Relaxed surfaces of SiTi4B6 (P-6m2)

Miller indices refer to the conventional cell with roughly a = 3.1 Å, c = 13.7 Å. A slab's termination, or an adsorbate's site, needn't be the most stable one. Unless it was free, the lattice is the bulk crystal's, which may come from another functional.

A (0001) slab with B2Ti2 beyond the crystal's formula (B8SiTi6), relaxed in r2SCAN:
15
Lattice="3.0134 0 0 -1.5067 2.6097 0 0 0 31.6241" pbc="T T F"
Ti 0 0 7.43
B 1.507 0.87 8.967
B 0 1.74 8.966
Ti 0 0 10.591
B 1.507 0.87 12.229
B 0 1.74 12.214
Ti 0 0 13.787
Si 0 1.74 15.812
Ti 0 0 17.838
B 1.507 0.87 19.395
B 0 1.74 19.41
Ti 0 0 21.033
B 1.507 0.87 22.658
B 0 1.74 22.659
Ti 0 0 24.194

A (0001) slab with B6Ti4 beyond the crystal's formula (B12SiTi8), relaxed in r2SCAN:
21
Lattice="3.0134 0 0 -1.5067 2.6097 0 0 0 38.0024" pbc="T T F"
Ti 0 0 7.385
B 1.507 0.87 8.921
B 0 1.74 8.922
Ti 0 0 10.54
B 1.507 0.87 12.162
B 0 1.74 12.161
Ti 0 0 13.783
B 1.507 0.87 15.413
B 0 1.74 15.398
Ti 0 0 16.97
Si 0 1.74 19.001
Ti 0 0 21.033
B 1.507 0.87 22.59
B 0 1.74 22.604
Ti 0 0 24.22
B 1.507 0.87 25.841
B 0 1.74 25.841
Ti 0 0 27.462
B 1.507 0.87 29.082
B 0 1.74 29.081
Ti 0 0 30.617
